Relaxed surfaces of Ba2SnS4 (P21/c)

Miller indices refer to the conventional cell with roughly a = 8.6 Å, b = 8.7 Å, c = 12.1 Å, beta = 112.8°. A slab's termination, or an adsorbate's site, needn't be the most stable one. Unless it was free, the lattice is the bulk crystal's, which may come from another functional.

A (110) slab (16 Ba, 32 S and 8 Sn atoms), relaxed in r2SCAN+rVV10:
56
Lattice="11.9976 0 0 -3.2815 11.5875 0 0 0 26.7164" pbc="T T F"
Ba 0.558 1.132 8.238
S 9.504 1.649 8.311
S 1.713 7.895 8.623
S 3.502 0.326 8.784
S 9.275 9.581 8.876
S 2.017 3.951 8.985
Ba -1.51 6.606 9.02
Ba 4.467 6.252 9.114
S 5.936 3.388 9.213
Ba 6.71 0.182 9.297
Sn 3.784 2.499 9.749
S 5.198 9.273 9.731
S 7.564 6.486 10.291
Sn 7.475 8.871 10.305
Sn 9.847 2.049 10.624
Sn 1.749 8.093 10.979
S 9.954 4.36 11.213
S 0.065 1.326 11.278
Ba -1.116 10.604 11.499
S -0.459 7.45 11.652
S 2.065 10.33 11.796
S 8.209 0.981 12.001
S 3.31 6.527 11.981
S 3.793 2.368 12.135
Ba 0.996 4.216 12.095
Ba 6.738 3.84 12.356
S 7.992 9.566 12.561
Ba 4.848 9.295 13.028
Ba 9.302 6.808 13.688
S 6.158 6.537 14.156
Ba 10.694 0.676 14.361
Ba 4.438 0.3 14.621
S 1.642 2.147 14.581
S 9.223 3.534 14.716
S -1.157 9.576 14.735
S 0.088 5.773 14.92
S 2.612 8.653 15.064
Ba 3.269 5.499 15.218
S 5.369 3.189 15.439
S 7.478 0.156 15.503
Sn 0.404 8.01 15.738
Sn 7.585 2.466 16.092
Sn 6.675 7.232 16.411
S 6.586 9.617 16.425
Sn 1.65 2.017 16.968
S 8.953 6.83 16.985
Ba 10.722 4.334 17.419
S 11.496 1.128 17.503
Ba -2.314 9.851 17.602
S 3.418 0.565 17.731
Ba 3.663 9.498 17.696
S 4.875 6.522 17.841
S 1.932 4.189 17.932
S 0.44 8.208 18.094
S 7.928 2.866 18.405
Ba 4.876 3.383 18.478

A (010) slab (16 Ba, 32 S and 8 Sn atoms), relaxed in r2SCAN+rVV10:
56
Lattice="8.542 0 0 -3.933 11.0769 0 0 0 33.0592" pbc="T T F"
S 0.672 6.912 8.079
S 7.406 3.182 8.847
S 4.097 10.206 9.22
Ba -1.071 9.174 9.36
S 4.258 0.958 9.503
Sn -0.367 5.315 9.496
Ba 3.147 7.117 10.005
S -2.263 6.53 10.526
Sn 2.236 10.987 10.515
Ba 1.079 1.72 10.618
Ba 5.334 3.562 11.203
S 1.178 4.884 11.308
S 1.349 8.968 11.497
S -2.336 9.875 12.223
S 7.041 1.199 12.387
S 3.288 2.27 13.112
S 3.224 6.23 13.31
Ba -0.579 7.352 13.322
Sn 2.649 0.107 13.922
S 6.705 4.482 13.91
Ba 3.567 9.482 14.029
Ba 1.247 3.892 14.818
Sn 4.871 5.664 14.926
S 0.524 9.981 14.943
Ba 5.652 1.845 15.454
S 1.055 0.662 15.592
S 5.586 7.812 15.682
S 0.734 6.737 16.396
S 3.875 4.34 16.663
S -0.977 3.265 17.377
S 3.554 10.415 17.467
Ba -1.043 9.232 17.606
S 4.085 1.096 18.116
Sn -0.262 5.413 18.133
Ba 3.362 7.185 18.241
Ba 1.042 1.595 19.03
S -2.096 6.595 19.15
Sn 1.96 10.97 19.137
Ba 5.188 3.725 19.737
S 1.385 4.847 19.749
S 1.321 8.807 19.948
S -2.432 9.878 20.672
S 6.945 1.202 20.837
S 3.26 2.109 21.562
S 3.431 6.193 21.751
Ba -0.725 7.515 21.856
Ba 3.53 9.357 22.441
Sn 2.373 0.09 22.544
S 6.872 4.547 22.533
Ba 1.463 3.959 23.055
Sn 4.976 5.762 23.563
S 0.351 10.119 23.556
Ba 5.68 1.903 23.699
S 0.512 0.871 23.84
S -2.797 7.895 24.212
S 3.937 4.165 24.98

A (10-1) slab (16 Ba, 32 S and 8 Sn atoms), relaxed in r2SCAN+rVV10:
56
Lattice="8.4895 0 0 0 11.7544 0 0 0 31.5253" pbc="T T F"
S 2.35 4.534 7.842
S 0.509 8.33 8.021
S 4.062 1.352 8.81
Sn 1.518 6.429 8.989
S 7.85 11.512 9.105
Ba 4.997 4.416 9.481
Ba 2.412 10.3 9.562
Ba 1.029 2.59 9.896
Sn 5.897 0.643 10.149
S 3.391 7.298 10.281
Ba 6.826 8.409 10.273
S 8.275 5.539 10.529
S 6.747 2.494 11.457
S 5.135 10.615 11.575
S 3.387 3.881 11.938
S 1.669 0.334 12.071
S 0.168 8.959 12.81
S 5.138 7.118 12.969
Ba 1.657 6.095 13.171
Sn 2.685 2.083 13.352
Ba 7.421 0.191 13.647
Ba 3.245 10.033 13.968
Ba 5.944 4.078 14.145
Sn 6.903 8.089 14.227
S 0.982 3.14 14.607
S 4.431 1.218 14.751
S 7.65 6.237 15.538
S 5.956 9.828 15.592
S 2.533 7.643 15.933
S 0.839 11.234 15.988
S 4.058 4.498 16.774
S 7.508 2.577 16.919
Sn 1.587 9.381 17.298
Ba 2.546 1.638 17.38
Ba 5.245 7.437 17.558
Ba 1.069 5.526 17.879
Sn 5.804 3.633 18.174
Ba 6.833 11.376 18.355
S 3.351 10.353 18.556
S 8.321 8.512 18.715
S 6.821 5.383 19.454
S 5.102 1.835 19.587
S 3.355 6.856 19.95
S 1.742 3.222 20.069
S 0.214 0.177 20.997
S 5.099 10.173 21.244
Ba 1.663 9.061 21.252
Sn 2.592 5.073 21.376
Ba 7.46 3.126 21.63
Ba 3.492 1.3 22.044
Ba 6.077 7.171 21.964
S 0.639 5.958 22.42
Sn 6.972 11.042 22.536
S 4.427 4.364 22.715
S 7.981 9.141 23.504
S 6.139 1.182 23.684

A (100) slab (16 Ba, 32 S and 8 Sn atoms), relaxed in r2SCAN+rVV10:
56
Lattice="8.4895 0 0 0 11.9976 0 0 0 32.2593" pbc="T T F"
Ba 7.011 4.706 8.247
Ba 5.723 10.705 8.247
S 5.566 1.883 8.536
S 7.169 7.882 8.536
S 0.251 3.247 10.171
S 3.994 9.246 10.171
S 5.201 5.273 10.442
S 7.533 11.271 10.442
Sn 7.027 1.606 10.46
Sn 5.707 7.605 10.46
S 2.561 0.104 11.661
Ba 3.111 3.248 11.666
S 1.684 6.103 11.661
Ba 1.134 9.247 11.666
S 5.906 2.009 12.547
S 6.828 8.008 12.547
Ba 7.449 4.862 12.814
Ba 5.285 10.861 12.814
Sn 1.593 0.486 13.802
Sn 2.651 6.485 13.802
S 0.799 2.74 14.033
S 3.446 8.739 14.033
S 4.382 4.871 14.266
S 8.352 10.87 14.266
S 3.279 0.447 15.472
S 0.965 6.446 15.472
Ba 6.741 1.37 15.742
Ba 5.994 7.368 15.742
Ba 2.496 3.501 16.518
Ba 1.749 9.499 16.518
S 7.524 4.423 16.787
S 5.21 10.422 16.787
S 0.137 -0.001 17.994
S 4.108 5.998 17.994
S 5.044 2.13 18.226
S 7.691 8.129 18.226
Sn 5.838 4.384 18.457
Sn 6.896 10.382 18.457
Ba 3.204 0.008 19.445
Ba 1.041 6.007 19.445
S 1.661 2.861 19.712
S 2.583 8.86 19.712
Ba 7.355 1.622 20.593
S 6.806 4.766 20.598
Ba 5.379 7.621 20.593
S 5.929 10.765 20.598
Sn 2.782 3.264 21.799
S 3.288 5.596 21.817
Sn 1.462 9.263 21.799
S 0.956 11.595 21.817
S 4.496 1.623 22.088
S 8.238 7.622 22.088
S 1.321 2.987 23.723
S 2.924 8.985 23.723
Ba 2.766 0.164 24.012
Ba 1.479 6.163 24.012
